Relaxed structures from a DFT study of Si on an inner site of N in free-standing monolayer MoSi2N4

They can include metastable forms and reference structures, such as a clean host or a free molecule. Learned potentials proposed many of the starting structures, and made any amorphous part.

A slab (Mo36N143Si73, charge -1), relaxed in rev-vdW-DF2:
252
Lattice="17.4158 0 0 -8.7079 15.0825 0 0 0 23" pbc="T T F"
N 1.458 0.834 7.87
N 4.365 0.832 7.866
N 7.26 0.836 7.884
N 10.156 0.836 7.883
N 13.051 0.832 7.866
N 15.958 0.834 7.871
N 0 3.359 7.87
N 2.904 3.352 7.885
N 5.805 3.351 7.888
N 8.708 3.352 7.887
N 11.611 3.351 7.889
N 14.512 3.352 7.886
N -1.451 5.878 7.866
N 1.451 5.878 7.866
N 4.353 5.865 7.888
N 7.256 5.865 7.887
N 10.159 5.865 7.887
N 13.062 5.865 7.889
N -2.903 8.382 7.884
N 0 8.386 7.882
N 2.903 8.382 7.884
N 5.805 8.379 7.887
N 8.708 8.379 7.887
N 11.61 8.379 7.887
N -4.351 10.891 7.884
N -1.45 10.894 7.882
N 1.45 10.894 7.882
N 4.351 10.891 7.884
N 7.256 10.893 7.889
N 10.16 10.893 7.889
N -5.795 13.4 7.866
N -2.897 13.403 7.882
N 0 13.405 7.882
N 2.897 13.403 7.882
N 5.795 13.4 7.866
N 8.708 13.406 7.885
Si 0 1.676 8.384
Si 2.909 1.669 8.382
Si 5.806 1.672 8.389
Si 8.708 1.675 8.392
Si 11.61 1.672 8.389
Si 14.506 1.669 8.382
Si -1.449 4.199 8.382
Si 1.449 4.199 8.382
Si 4.351 4.188 8.399
Si 7.255 4.189 8.394
Si 10.16 4.189 8.394
Si 13.065 4.188 8.399
Si -2.9 6.705 8.389
Si 0 6.708 8.386
Si 2.9 6.705 8.389
Si 5.804 6.703 8.394
Si 8.708 6.703 8.394
Si 11.612 6.703 8.394
Si -4.353 9.218 8.392
Si -1.451 9.219 8.39
Si 1.451 9.219 8.39
Si 4.353 9.218 8.392
Si 7.256 9.219 8.394
Si 10.159 9.218 8.394
Si -5.802 11.732 8.389
Si -2.901 11.73 8.39
Si 0 11.731 8.39
Si 2.901 11.73 8.39
Si 5.802 11.732 8.39
Si 8.708 11.734 8.399
Si -7.248 14.242 8.382
Si -4.35 14.242 8.386
Si -1.45 14.243 8.39
Si 1.45 14.243 8.39
Si 4.35 14.242 8.386
Si 7.248 14.242 8.383
N 2.954 1.642 10.114
N 14.462 1.642 10.114
N 0 1.676 10.108
N 5.814 1.672 10.132
N 8.708 1.675 10.133
N 11.602 1.672 10.132
N 4.355 4.19 10.139
N 7.257 4.19 10.135
N 10.159 4.19 10.135
N 13.061 4.19 10.14
N -1.448 4.251 10.114
N 1.448 4.251 10.114
N -2.904 6.712 10.132
N 0 6.717 10.13
N 2.904 6.712 10.132
N 5.806 6.703 10.135
N 8.708 6.703 10.135
N 11.61 6.703 10.135
N -4.353 9.218 10.133
N -1.451 9.222 10.132
N 1.451 9.222 10.132
N 4.353 9.218 10.133
N 7.257 9.217 10.135
N 10.159 9.217 10.135
N -5.798 11.725 10.132
N -2.898 11.729 10.132
N 0 11.731 10.132
N 2.898 11.729 10.132
N 5.798 11.726 10.132
N 8.708 11.73 10.139
N -7.202 14.218 10.114
N -4.342 14.238 10.13
N -1.447 14.242 10.132
N 1.447 14.242 10.132
N 4.342 14.238 10.13
N 7.202 14.217 10.114
Mo 1.518 2.552 11.31
Mo 15.898 2.552 11.31
Mo 8.708 15.005 11.31
Mo 4.366 2.505 11.384
Mo 7.259 2.512 11.379
Mo 10.156 2.512 11.379
Mo 13.049 2.505 11.384
Mo -2.901 5.043 11.384
Mo 0 5.043 11.382
Mo 2.901 5.043 11.384
Mo 5.805 5.027 11.381
Mo 8.708 5.027 11.38
Mo 11.611 5.027 11.381
Mo -4.354 7.544 11.379
Mo -1.451 7.55 11.379
Mo 1.451 7.55 11.379
Mo 4.354 7.544 11.379
Mo 7.257 7.541 11.38
Mo 10.159 7.541 11.38
Mo -5.803 10.053 11.379
Mo -2.901 10.056 11.379
Mo 0 10.058 11.379
Mo 2.901 10.056 11.379
Mo 5.803 10.053 11.379
Mo 8.708 10.056 11.381
Mo -7.243 12.563 11.384
Mo -4.347 12.565 11.379
Mo -1.449 12.567 11.379
Mo 1.449 12.567 11.379
Mo 4.347 12.565 11.379
Mo 7.243 12.563 11.384
Mo -5.792 15.075 11.382
Mo -2.895 15.079 11.379
Mo 0 15.081 11.379
Mo 2.895 15.078 11.379
Mo 5.792 15.075 11.382
N 2.904 1.667 12.645
N 5.816 1.671 12.626
N 8.708 1.675 12.625
N 11.6 1.671 12.626
N 14.511 1.666 12.645
N -1.444 4.196 12.645
N 1.444 4.196 12.645
N 4.353 4.189 12.625
N 7.257 4.189 12.625
N 10.159 4.189 12.625
N 13.062 4.189 12.625
N -2.904 6.715 12.626
N 0 6.716 12.626
N 2.904 6.715 12.626
N 5.805 6.704 12.625
N 8.708 6.703 12.626
N 11.611 6.704 12.625
N -4.353 9.218 12.625
N -1.451 9.222 12.627
N 1.451 9.222 12.627
N 4.353 9.218 12.625
N 7.256 9.217 12.625
N 10.16 9.217 12.625
N -5.796 11.724 12.626
N -2.898 11.729 12.627
N 0 11.731 12.627
N 2.898 11.729 12.627
N 5.796 11.724 12.626
N 8.708 11.732 12.625
N -7.248 14.248 12.645
N -4.343 14.239 12.626
N -1.448 14.242 12.627
N 1.447 14.242 12.627
N 4.343 14.239 12.626
N 7.248 14.248 12.645
Si 0 1.676 12.814
Si 2.9 1.667 14.4
Si 5.809 1.673 14.365
Si 8.708 1.675 14.367
Si 11.606 1.673 14.365
Si 14.515 1.667 14.4
Si -1.443 4.192 14.4
Si 1.443 4.192 14.4
Si 4.349 4.187 14.364
Si 7.255 4.189 14.366
Si 10.161 4.189 14.366
Si 13.066 4.187 14.364
Si -2.903 6.708 14.365
Si 0 6.71 14.368
Si 2.902 6.708 14.365
Si 5.804 6.703 14.366
Si 8.708 6.703 14.367
Si 11.612 6.702 14.366
Si -4.353 9.218 14.367
Si -1.451 9.219 14.368
Si 1.451 9.219 14.368
Si 4.353 9.218 14.367
Si 7.257 9.219 14.366
Si 10.159 9.219 14.366
Si -5.801 11.729 14.365
Si -2.901 11.73 14.368
Si 0 11.731 14.369
Si 2.901 11.73 14.368
Si 5.801 11.729 14.365
Si 8.708 11.736 14.364
Si -4.348 14.241 14.368
Si -1.45 14.244 14.368
Si 1.449 14.244 14.368
Si 4.348 14.241 14.368
Si -7.25 14.251 14.4
Si 7.25 14.251 14.4
N 4.369 0.833 14.876
N 7.261 0.836 14.875
N 10.155 0.836 14.876
N 13.046 0.833 14.876
Si 0 1.676 14.926
N 2.902 3.351 14.889
N 5.805 3.351 14.872
N 8.708 3.352 14.873
N 11.611 3.351 14.872
N 14.514 3.351 14.89
N -1.455 5.881 14.876
N 1.455 5.881 14.876
N 4.353 5.865 14.872
N 7.256 5.865 14.874
N 10.159 5.865 14.874
N 13.063 5.865 14.872
N -2.903 8.383 14.875
N 0 8.386 14.876
N 2.903 8.383 14.876
N 5.805 8.379 14.873
N 8.708 8.379 14.874
N 11.611 8.379 14.873
N -4.351 10.89 14.875
N -1.45 10.894 14.877
N 1.45 10.894 14.877
N 4.351 10.89 14.875
N 7.256 10.894 14.872
N 10.16 10.894 14.872
N -5.793 13.396 14.876
N -2.897 13.403 14.876
N 0 13.405 14.877
N 2.897 13.403 14.876
N 5.793 13.396 14.876
N 8.708 13.408 14.889
N 1.532 0.792 15.132
N 15.883 0.791 15.134
N 0 3.446 15.133
